Relaxed surfaces of CuO2Rb3F2 (Immm)

Miller indices refer to the conventional cell with roughly a = 4.2 Å, b = 5.4 Å, c = 27.1 Å. A slab's termination, or an adsorbate's site, needn't be the most stable one. Unless it was free, the lattice is the bulk crystal's, which may come from another functional.

A (001) slab (2 Cu, 4 F, 4 O and 6 Rb atoms), relaxed in r2SCAN+rVV10 with the first 4 atoms held:
16
Lattice="4.2716 0 0 0 5.4062 0 0 0 28.1923" pbc="T T F"
Rb 2.136 0 12.978
Rb 0 2.703 14.161
F 0 0 14.894
F 2.136 2.703 15.878
Rb 2.136 0 8.081
O 0 1.339 9.241
O 0 4.067 9.241
Cu 0 2.703 10.447
Cu 0 0 10.468
O 0 1.357 11.673
O 0 4.049 11.673
Rb 2.136 0 16.541
Rb 0 2.703 17.946
F 0 0 18.473
F 2.136 2.703 19.661
Rb 2.136 0 20.098

A (001) slab (2 Cu, 4 F, 4 O and 6 Rb atoms), relaxed in r2SCAN+rVV10:
16
Lattice="4.2716 0 0 0 5.4062 0 0 0 28.1823" pbc="T T F"
Rb 2.136 0 8.098
F 2.136 2.703 8.668
F 0 0 9.66
Rb 0 2.703 10.309
Rb 2.136 0 11.624
O 0 1.351 12.875
O 0 4.055 12.875
Cu 0 0 14.091
Cu 0 2.703 14.091
O 0 1.351 15.307
O 0 4.055 15.307
Rb 2.136 0 16.559
Rb 0 2.703 17.873
F 0 0 18.522
F 2.136 2.703 19.514
Rb 2.136 0 20.084

A (107) slab (8 Cu, 16 F, 16 O and 24 Rb atoms), relaxed in r2SCAN+rVV10 with the first 32 atoms held:
64
Lattice="5.4062 0 0 -2.7031 20.1265 0 0 0 26.2855" pbc="T T F"
O -1.35 14.055 10.81
O 1.35 14.055 10.81
F 0 8.731 11.282
Rb 0 11.599 11.275
F 0 3.127 11.445
Rb 0 5.998 11.441
Rb 0 0.39 11.599
Cu 0 14.869 11.713
Cu 2.703 14.869 11.713
Rb 2.703 9.221 11.827
Rb 2.703 3.613 11.985
F 2.703 6.485 11.981
F 2.703 0.881 12.143
Rb 0 18.139 12.151
O -1.35 15.683 12.616
O 1.35 15.683 12.616
O -1.35 10.882 13.67
O 1.35 10.882 13.67
F 0 5.558 14.142
Rb 0 8.426 14.135
Rb 0 2.825 14.3
F 2.703 20.08 14.305
Rb 2.703 17.344 14.459
Cu 0 11.696 14.573
Cu 2.703 11.696 14.573
Rb 2.703 6.048 14.687
Rb 2.703 0.44 14.845
F 2.703 3.312 14.84
Rb 0 14.966 15.01
F 0 17.834 15.003
O -1.35 12.51 15.476
O 1.35 12.51 15.476
O -1.356 17.069 8.262
O 1.356 17.069 8.262
Rb 0 14.768 8.37
F 0 11.907 8.483
Rb 0 9.249 8.571
Rb 0 3.782 8.711
F 0 6.38 8.7
Rb 2.703 12.355 8.959
Cu 0 18.032 8.958
Cu 2.703 18.016 8.994
Rb 2.703 6.749 9.137
F 2.703 9.52 9.123
F 2.703 3.9 9.2
Rb 2.703 1.1 9.374
O -1.353 19.004 9.73
O 1.353 19.004 9.73
O 1.353 7.561 16.555
O 4.053 7.561 16.555
Rb 0 5.338 16.911
F 0 2.538 17.086
Rb 2.703 19.816 17.149
F 2.703 17.045 17.162
Cu 0 8.533 17.327
Cu 2.703 8.549 17.292
Rb 2.703 14.21 17.326
F 2.703 0.058 17.586
Rb 2.703 2.656 17.574
Rb 0 17.316 17.715
F 0 14.658 17.803
Rb 0 11.797 17.915
O 1.356 9.496 18.024
O 4.05 9.496 18.024

A (103) slab (6 Cu, 12 F, 12 O and 18 Rb atoms), relaxed in r2SCAN+rVV10:
48
Lattice="5.4062 0 0 -2.7031 14.9203 0 0 0 27.4196" pbc="T T F"
F 2.703 5.399 8.132
Rb 0 6.198 8.131
Rb 2.703 3.029 9.113
Rb 2.703 12.704 9.112
F 0 3.542 9.529
O -1.337 8.333 9.539
O 1.337 8.333 9.539
Cu 2.703 9.487 9.821
Cu 0 9.501 9.868
F 2.703 0.27 10.158
O -1.361 10.68 10.174
O 1.361 10.68 10.174
Rb 0 1.079 10.653
Rb 2.703 6.256 10.704
Rb 0 12.782 11.469
F 2.703 13.479 11.705
F 2.703 3.528 11.855
Rb 0 4.309 12.114
Rb 2.703 10.754 12.794
Rb 2.703 1.126 13.005
F 0 1.753 13.303
O 1.354 6.44 13.298
O 4.052 6.44 13.298
Cu 0 7.583 13.71
Cu 2.703 7.583 13.71
O -1.354 8.725 14.122
O 1.354 8.725 14.122
F 0 13.412 14.117
Rb 2.703 14.04 14.415
Rb 2.703 4.412 14.625
Rb 0 10.857 15.306
F 2.703 11.637 15.565
F 2.703 1.687 15.714
Rb 0 2.383 15.95
Rb 2.703 8.91 16.715
Rb 0 14.087 16.767
O 1.361 4.486 17.245
O 4.046 4.486 17.245
F 2.703 14.896 17.262
Cu 0 5.664 17.552
Cu 2.703 5.679 17.599
O 1.337 6.832 17.881
O 4.069 6.832 17.881
F 0 11.624 17.891
Rb 2.703 2.462 18.307
Rb 2.703 12.136 18.307
Rb 0 8.968 19.289
F 2.703 9.766 19.288

A (105) slab (8 Cu, 16 F, 16 O and 24 Rb atoms), relaxed in r2SCAN+rVV10 with the first 24 atoms held:
64
Lattice="5.4062 0 0 -2.7031 17.193 0 0 0 29.4494" pbc="T T F"
Rb 0 15.17 12.165
F 0 12.343 12.649
O 1.353 2.227 12.808
O 4.053 2.227 12.808
Rb 2.703 12.917 13.105
Rb 0 9.675 13.26
F 0 6.844 13.742
F 2.703 10.244 13.712
Rb 2.703 7.414 14.193
Rb 0 4.171 14.349
O -1.35 14.861 14.645
O 1.35 14.861 14.645
F 2.703 4.746 14.804
Rb 2.703 1.918 15.288
Cu 0 15.814 15.401
Cu 2.703 15.814 15.401
Rb 0 12.517 15.513
F 0 9.69 15.997
O -1.35 16.767 16.156
O 1.35 16.767 16.156
Rb 2.703 10.264 16.452
Rb 0 7.021 16.608
F 0 4.191 17.09
F 2.703 7.591 17.059
O 1.345 2.903 8.35
O 4.061 2.903 8.35
Rb 2.703 7.23 8.685
Rb 2.703 0.651 8.798
Cu 2.703 3.99 8.823
Cu 0 3.985 8.866
F 0 15.033 9.332
O 1.354 5.098 9.389
O 4.052 5.098 9.389
Rb 2.703 15.553 9.727
Rb 0 12.429 9.874
F 0 9.592 10.325
F 2.703 12.849 10.394
Rb 2.703 10.153 10.947
Rb 0 6.887 11.022
O 1.351 0.278 11.344
O 4.055 0.278 11.344
F 2.703 7.512 11.429
Rb 2.703 4.537 11.911
Cu 0 1.256 12.07
Cu 2.703 1.253 12.07
Rb 2.703 4.655 17.477
Rb 0 1.457 17.74
F 2.703 2.095 18.135
O -1.346 12.107 18.057
O 1.346 12.107 18.057
Cu 0 13.154 18.728
Cu 2.703 13.154 18.684
Rb 0 16.464 18.671
Rb 0 9.919 18.751
O -1.365 14.172 19.338
O 1.365 14.172 19.338
F 0 7.256 19.405
Rb 2.703 7.366 19.826
Rb 0 4.403 19.921
F 2.703 4.846 20.262
F 0 1.729 20.425
Rb 2.703 2.051 20.923
Rb 2.703 15.966 21.178
F 0 16.708 21.374
